Relaxed structures: Zr2S3

Films of Zr2S3 with (11-20) faces were cut to different thicknesses. Each has the bulk's composition, and bare surfaces. The in-plane lattice was held at the bulk's, and all atoms relaxed.

Zr2S3 (R-3), relaxed in r2SCAN:
{"group": "R-3", "cell": {"a": 6.27, "c": 18.593}, "sites": [["S", "18f", 0.0017, 0.3376, 0.2504], ["Zr", "3a", 0, 0, 0], ["Zr", "3b", 0, 0, 0.5], ["Zr", "6c", 0, 0, 0.1686]]}

Zr2S3 (R-3), relaxed in PBEsol:
{"group": "R-3", "cell": {"a": 6.13, "c": 18.644}, "sites": [["S", "18f", 0.0005, 0.6702, 0.4151], ["Zr", "3a", 0, 0, 0], ["Zr", "3b", 0, 0, 0.5], ["Zr", "6c", 0, 0, 0.1681]]}

The (11-20) surface of Zr2S3 (R-3), 6.1 Å film, relaxed in r2SCAN:
20
Lattice="9.5295 0.1192 0 -1.3693 7.0457 0 0 0 18.149" pbc="T T F"
S 1.99 3.393 6.787
S 4.619 5.581 6.788
S 8.913 0.762 7.119
Zr 2.271 5.71 7.638
S 3.896 1.136 7.803
S 6.771 3.394 7.823
Zr 6.516 0.782 7.858
Zr -0.246 2.992 7.91
S -0.218 5.584 8.222
Zr 4.347 3.449 8.456
Zr 9.262 0.253 9.693
S 2.928 5.044 9.927
Zr 4.326 0.59 10.239
S 6.839 0.308 10.326
S 0.184 2.447 10.346
Zr 7.094 2.92 10.291
Zr 0.44 4.918 10.511
S 4.697 2.94 11.03
S 2.09 0.189 11.362
S 7.621 5.166 11.361

The (11-20) surface of Zr2S3 (R-3), 6.1 Å film, relaxed in PBEsol:
20
Lattice="9.4196 0.0007 0 -1.4406 7.0051 0 0 0 18.149" pbc="T T F"
S 1.967 3.301 6.847
S 4.519 5.472 6.836
S 8.812 0.626 7.135
Zr 2.185 5.621 7.687
S 3.827 1.073 7.824
S 6.65 3.31 7.833
Zr 6.426 0.725 7.878
Zr -0.288 2.973 7.914
S -0.298 5.554 8.182
Zr 4.246 3.384 8.475
Zr 9.163 0.12 9.675
S 2.847 4.954 9.967
Zr 4.277 0.53 10.235
S 6.759 0.194 10.316
S 0.162 2.43 10.325
Zr 6.983 2.779 10.271
Zr 0.364 4.888 10.462
S 4.597 2.877 11.014
S 2.022 0.202 11.302
S 7.45 5.037 11.313

The (11-20) surface of Zr2S3 (R-3), 9.2 Å film, relaxed in r2SCAN:
30
Lattice="9.5295 0.1192 0 -1.3693 7.0457 0 0 0 21.2142" pbc="T T F"
S 8.076 1.786 6.072
S 4.287 5.984 6.434
S 1.665 3.708 6.49
Zr 4.009 3.72 7.512
Zr 6.27 1.145 7.63
Zr -0.632 3.376 7.621
Zr 2.054 5.924 7.762
S 3.77 1.303 8.455
S 6.442 3.641 8.49
S -0.425 5.842 8.47
S 0.404 2.323 9.574
S 5.785 7.065 9.627
S 3.127 4.697 9.655
Zr 0 0 10.607
Zr 4.765 0.06 10.607
Zr 7.456 2.465 10.573
Zr 0.704 4.7 10.641
S 2.375 0.1 11.587
S 5.034 2.468 11.559
S 7.757 4.842 11.64
S 8.586 1.323 12.744
S 1.718 3.524 12.725
S 4.39 5.862 12.759
Zr 6.106 1.241 13.452
Zr 8.793 3.789 13.593
Zr 1.89 6.02 13.584
Zr 4.151 3.445 13.703
S 6.496 3.457 14.724
S 3.874 1.181 14.78
S 0.084 5.379 15.142

The (11-20) surface of Zr2S3 (R-3), 9.2 Å film, relaxed in PBEsol:
30
Lattice="9.4196 0.0007 0 -1.4406 7.0051 0 0 0 21.2142" pbc="T T F"
S 7.868 1.753 6.088
S 4.199 5.878 6.527
S 1.605 3.627 6.579
Zr 3.937 3.628 7.573
Zr 6.158 1.08 7.718
Zr -0.686 3.373 7.688
Zr 1.973 5.839 7.821
S 3.675 1.249 8.499
S -0.495 5.817 8.504
S 6.309 3.565 8.565
S 0.391 2.3 9.594
S 5.636 6.906 9.648
S 3.044 4.598 9.684
Zr 0 0 10.607
Zr 4.71 0 10.607
Zr 7.347 2.345 10.576
Zr 0.632 4.66 10.638
S 4.935 2.407 11.53
S 2.343 0.1 11.566
S 7.588 4.705 11.62
S 1.67 3.441 12.649
S 8.474 1.189 12.71
S 4.304 5.757 12.715
Zr 6.006 1.166 13.393
Zr 8.665 3.633 13.527
Zr 1.821 5.926 13.496
Zr 4.042 3.378 13.641
S 6.374 3.379 14.635
S 3.78 1.128 14.687
S 0.111 5.253 15.126

The (11-20) surface of Zr2S3 (R-3), 12.3 Å film, relaxed in r2SCAN:
40
Lattice="9.5295 0.1192 0 -1.3693 7.0457 0 0 0 24.2793" pbc="T T F"
S 8.051 1.796 6.01
S 4.317 5.971 6.399
S 1.683 3.675 6.451
Zr 4.01 3.725 7.501
Zr 6.262 1.147 7.583
Zr -0.615 3.349 7.58
Zr 2.074 5.904 7.689
S 3.78 1.274 8.41
S -0.398 5.787 8.425
S 6.476 3.609 8.485
S 0.371 2.321 9.566
S 3.106 4.746 9.629
S 5.763 7.089 9.601
Zr 8.17 7.106 10.543
Zr 4.778 0.126 10.678
Zr 7.446 2.451 10.666
Zr 0.681 4.674 10.704
S 2.362 0.082 11.556
S 5.04 2.49 11.615
S 7.78 4.83 11.649
S 4.461 5.917 12.63
S 8.57 1.212 12.665
S 1.718 3.5 12.723
Zr 6.164 1.251 13.613
Zr 8.832 3.575 13.601
Zr 2.03 5.954 13.575
Zr 4.07 3.642 13.736
S 3.709 1.261 14.714
S 6.477 3.658 14.678
S -0.396 5.882 14.651
S 7.134 0.093 15.795
S 0.3 2.308 15.869
S 3.109 4.841 15.854
Zr 0.637 4.724 16.59
Zr 4.695 0.233 16.699
Zr 7.347 2.555 16.696
Zr -1.299 6.903 16.778
S 1.028 6.953 17.828
S 7.923 4.776 17.88
S 5.558 1.905 18.269

The (11-20) surface of Zr2S3 (R-3), 12.3 Å film, relaxed in PBEsol:
40
Lattice="9.4196 0.0007 0 -1.4406 7.0051 0 0 0 24.2793" pbc="T T F"
S 7.86 1.746 6.074
S 4.229 5.861 6.536
S 1.629 3.591 6.581
Zr 3.942 3.624 7.612
Zr 6.149 1.074 7.701
Zr -0.662 3.349 7.681
Zr 1.995 5.813 7.802
S 3.682 1.217 8.487
S -0.466 5.765 8.503
S 6.346 3.533 8.586
S 0.366 2.307 9.624
S 3.04 4.627 9.706
S 5.605 6.944 9.664
Zr 7.984 6.966 10.576
Zr 4.693 0.034 10.698
Zr 7.346 2.348 10.7
Zr 0.627 4.651 10.727
S 2.315 0.086 11.598
S 4.948 2.409 11.608
S 7.619 4.707 11.661
S 4.349 5.801 12.618
S 8.461 1.094 12.671
S 1.675 3.417 12.681
Zr 6.063 1.156 13.579
Zr -0.703 3.468 13.581
Zr 1.921 5.857 13.553
Zr 3.984 3.543 13.703
S 6.364 3.564 14.616
S -0.491 5.881 14.573
S 3.623 1.196 14.655
S 5.622 6.976 15.693
S 0.308 2.286 15.793
S 3.015 4.743 15.777
Zr 0.554 4.695 16.477
Zr 4.651 0.154 16.599
Zr 7.26 2.43 16.579
Zr -1.393 6.884 16.668
S 7.74 4.648 17.743
S 0.92 6.917 17.698
S 5.549 1.758 18.205
